Relaxed structures: Fm-3m BaS(100) on Fd-3m Si(110)

6 cells of BaS(100) on 6 of Si(110), with [001] along [1-1-2]; the film is strained by +4.1% and −1.8% in the plane and −0.1% along its normal. The learned potential PET-MAD placed the film on the substrate, for up to three pairs of terminations. DFT then relaxed up to 6 Å on each side of the interface, with the rest of the substrate held and the rest of the film rigid, and the same atoms of each slab alone.

The interface (36 Ba, 12 H, 36 S and 144 Si atoms), relaxed in r2SCAN+rVV10:
228
Lattice="3.8403 5.431 0 -15.3612 10.862 0 0 0 56" pbc="T T F"
H 0.008 2.223 7.377
H -5.749 4.58 7.376
H -1.909 4.58 7.376
H 1.932 4.58 7.376
H -7.672 7.654 7.377
H -3.832 7.654 7.377
H 0.008 7.654 7.377
H -13.43 10.011 7.376
H -9.589 10.011 7.376
H -5.749 10.011 7.376
H -11.513 13.085 7.377
H -7.672 13.085 7.377
Si 0.008 1.355 8.593
Si -5.753 5.451 8.592
Si -1.913 5.451 8.592
Si 1.927 5.451 8.592
Si -7.672 6.786 8.593
Si -3.832 6.786 8.593
Si 0.008 6.786 8.593
Si -13.434 10.882 8.592
Si -9.593 10.882 8.592
Si -5.753 10.882 8.592
Si -11.513 12.217 8.593
Si -7.672 12.217 8.593
Si -3.834 2.723 10.492
Si 0.006 2.723 10.492
Si -5.754 4.077 10.491
Si -1.914 4.077 10.491
Si 1.927 4.077 10.491
Si -11.515 8.154 10.492
Si -7.675 8.154 10.492
Si -3.834 8.154 10.492
Si -13.434 9.508 10.491
Si -9.594 9.508 10.491
Si -5.754 9.508 10.491
Si -11.515 13.585 10.492
Si 0.004 1.359 12.405
Si -5.758 5.435 12.406
Si -1.918 5.435 12.406
Si 1.922 5.435 12.406
Si -7.677 6.79 12.405
Si -3.836 6.79 12.405
Si 0.004 6.79 12.405
Si -13.439 10.866 12.406
Si -9.598 10.866 12.406
Si -5.758 10.866 12.406
Si -11.517 12.221 12.405
Si -7.677 12.221 12.405
Si -3.84 2.716 14.319
Si 0 2.716 14.319
Si -5.76 4.073 14.319
Si -1.92 4.073 14.319
Si 1.92 4.073 14.319
Si -11.521 8.147 14.319
Si -7.681 8.146 14.319
Si -3.84 8.146 14.319
Si -13.441 9.504 14.319
Si -9.601 9.504 14.319
Si -5.76 9.504 14.319
Si -11.521 13.578 14.319
Si 0 1.358 16.24
Si -5.76 5.431 16.24
Si -1.92 5.431 16.24
Si 1.92 5.431 16.24
Si -7.681 6.789 16.24
Si -3.84 6.789 16.24
Si 0 6.789 16.24
Si -13.441 10.862 16.24
Si -9.601 10.862 16.24
Si -5.76 10.862 16.24
Si -11.521 12.22 16.24
Si -7.681 12.22 16.24
Si -3.84 2.715 18.16
Si 0 2.716 18.16
Si -5.76 4.073 18.16
Si -1.92 4.073 18.16
Si 1.92 4.073 18.16
Si -11.521 8.146 18.16
Si -7.681 8.146 18.16
Si -3.84 8.146 18.16
Si -13.441 9.504 18.16
Si -9.601 9.504 18.16
Si -5.76 9.504 18.16
Si -11.521 13.578 18.16
Si 0 1.358 20.08
Si -5.76 5.431 20.08
Si -1.92 5.431 20.08
Si 1.92 5.431 20.08
Si -7.681 6.789 20.08
Si -3.84 6.789 20.08
Si 0 6.789 20.08
Si -13.441 10.862 20.08
Si -9.601 10.862 20.08
Si -5.76 10.862 20.08
Si -11.521 12.22 20.08
Si -7.681 12.22 20.08
Si -3.84 2.715 22
Si 0 2.716 22
Si -5.76 4.073 22
Si -1.92 4.073 22
Si 1.92 4.073 22
Si -11.521 8.146 22
Si -7.681 8.146 22
Si -3.84 8.146 22
Si -13.441 9.504 22
Si -9.601 9.504 22
Si -5.76 9.504 22
Si -11.521 13.578 22
Si 0 1.358 23.92
Si -5.76 5.431 23.92
Si -1.92 5.431 23.92
Si 1.92 5.431 23.92
Si -7.681 6.789 23.92
Si -3.84 6.789 23.92
Si 0 6.789 23.92
Si -13.441 10.862 23.92
Si -9.601 10.862 23.92
Si -5.76 10.862 23.92
Si -11.521 12.22 23.92
Si -7.681 12.22 23.92
Si -3.852 2.731 25.823
Si -0.005 2.729 25.835
Si -1.924 4.079 25.834
Si 1.93 4.066 25.822
Si -7.699 8.12 25.831
Si -3.853 8.18 25.802
Si -9.6 9.504 25.84
Si -9.592 14.919 25.825
Si -5.763 4.098 25.896
Si -5.79 9.498 25.907
Si -11.515 13.567 25.882
Si -7.667 13.564 25.867
Si 0.002 1.316 27.735
Si 1.901 5.425 27.713
Si -1.932 5.509 27.721
Si -7.702 6.73 27.73
Si -3.855 6.835 27.701
Si 0.018 6.817 27.727
Si -13.416 10.877 27.701
Si -9.622 10.848 27.759
Si -7.67 12.142 27.814
Si -11.517 12.222 27.846
Si -5.748 5.452 27.866
Si -5.76 10.781 27.937
Si 0.074 2.971 29.341
Si -2.025 3.853 29.327
Si -11.528 8.525 29.259
Si -7.831 8.161 29.506
Si -3.787 8.169 29.569
Si -13.507 9.601 29.624
Si 1.959 4.274 29.725
Si -11.553 13.664 29.732
Si -5.676 4.031 29.785
Si -0.042 7.934 29.767
Si -9.595 9.664 29.795
Si -5.823 9.247 29.868
S -5.579 4.821 31.921
S -11.378 12.973 31.904
S -5.994 9.662 32.114
Ba -8.109 6.812 32.453
Ba -8.747 11.311 32.526
Ba -3.457 7.395 32.582
Ba -2.818 2.893 32.746
Ba -13.147 10.382 32.658
Ba 1.428 3.952 32.812
S -10.718 8.382 32.921
S -0.315 1.202 32.985
S -1.116 5.619 33.006
S -7.992 6.676 35.798
S -3.665 7.59 35.849
S -8.737 11.166 35.844
Ba -5.519 4.825 35.932
Ba -10.625 8.47 35.904
Ba -6.156 9.421 35.871
S -13.183 10.264 35.942
Ba -0.401 1.213 35.971
S -3.038 3.025 35.968
S 1.573 3.912 35.997
Ba -1.047 5.723 35.977
Ba -11.266 13.003 35.984
S -0.398 1.223 39.106
Ba -2.958 3.033 39.106
Ba 1.522 3.938 39.106
S -5.519 4.844 39.106
S -1.038 5.749 39.106
Ba -8.079 6.654 39.106
Ba -3.599 7.559 39.106
S -10.639 8.464 39.106
S -6.159 9.369 39.106
Ba -13.199 10.275 39.106
Ba -8.719 11.18 39.106
S -11.279 12.99 39.106
Ba -0.398 1.223 42.296
S -2.958 3.033 42.296
S 1.522 3.938 42.296
Ba -5.519 4.844 42.296
Ba -1.038 5.749 42.296
S -8.079 6.654 42.296
S -3.599 7.559 42.296
Ba -10.639 8.464 42.296
Ba -6.159 9.369 42.296
S -13.199 10.275 42.296
S -8.719 11.18 42.296
Ba -11.279 12.99 42.296
S -0.401 1.22 45.5
Ba -2.955 3.037 45.492
Ba 1.525 3.942 45.492
S -5.521 4.841 45.5
S -1.041 5.746 45.5
Ba -8.075 6.657 45.492
Ba -3.595 7.563 45.492
S -10.641 8.461 45.5
S -6.161 9.367 45.5
Ba -13.196 10.278 45.492
Ba -8.715 11.183 45.492
S -11.281 12.987 45.5
Ba -0.399 1.217 48.617
S -2.96 3.027 48.617
S 1.52 3.932 48.617
Ba -5.519 4.837 48.617
Ba -1.039 5.742 48.617
S -8.081 6.648 48.617
S -3.6 7.553 48.617
Ba -10.64 8.458 48.617
Ba -6.159 9.363 48.617
S -13.201 10.268 48.617
S -8.721 11.174 48.617
Ba -11.28 12.984 48.617

The strained slab of Fm-3m BaS(100) alone (36 Ba and 36 S atoms), relaxed in r2SCAN+rVV10:
72
Lattice="3.8403 5.431 0 -15.3612 10.862 0 0 0 30.24" pbc="T T F"
S -0.408 1.199 7.204
Ba -2.968 3.008 7.201
Ba 1.511 3.91 7.201
S -5.529 4.817 7.204
S -1.051 5.723 7.203
Ba -8.089 6.628 7.201
Ba -3.606 7.534 7.202
S -10.649 8.44 7.203
S -6.168 9.344 7.203
Ba -13.209 10.248 7.201
Ba -8.729 11.152 7.201
S -11.29 12.965 7.205
Ba -0.409 1.2 10.328
S -2.969 3.014 10.322
S 1.511 3.919 10.322
Ba -5.529 4.822 10.329
Ba -1.048 5.727 10.328
S -8.089 6.634 10.322
S -3.609 7.54 10.322
Ba -10.648 8.443 10.329
Ba -6.168 9.348 10.328
S -13.21 10.254 10.322
S -8.729 11.159 10.322
Ba -11.288 12.968 10.329
S -0.407 1.203 13.528
Ba -2.967 3.013 13.528
Ba 1.513 3.918 13.528
S -5.527 4.823 13.528
S -1.047 5.729 13.528
Ba -8.088 6.634 13.528
Ba -3.607 7.539 13.528
S -10.648 8.444 13.528
S -6.167 9.349 13.528
Ba -13.208 10.254 13.528
Ba -8.728 11.159 13.528
S -11.288 12.97 13.528
Ba -0.407 1.203 16.718
S -2.967 3.013 16.718
S 1.513 3.918 16.718
Ba -5.527 4.823 16.718
Ba -1.047 5.729 16.718
S -8.088 6.634 16.718
S -3.607 7.539 16.718
Ba -10.648 8.444 16.718
Ba -6.167 9.349 16.718
S -13.208 10.254 16.718
S -8.728 11.159 16.718
Ba -11.288 12.97 16.718
S -0.409 1.2 19.923
Ba -2.964 3.017 19.914
Ba 1.517 3.922 19.914
S -5.53 4.82 19.923
S -1.049 5.726 19.923
Ba -8.084 6.637 19.914
Ba -3.604 7.542 19.914
S -10.65 8.441 19.923
S -6.17 9.346 19.923
Ba -13.204 10.258 19.914
Ba -8.724 11.163 19.914
S -11.29 12.967 19.923
Ba -0.408 1.196 23.04
S -2.969 3.007 23.039
S 1.511 3.912 23.039
Ba -5.528 4.817 23.04
Ba -1.048 5.722 23.04
S -8.09 6.628 23.039
S -3.609 7.533 23.039
Ba -10.649 8.438 23.04
Ba -6.168 9.343 23.04
S -13.21 10.248 23.039
S -8.73 11.153 23.039
Ba -11.289 12.963 23.04
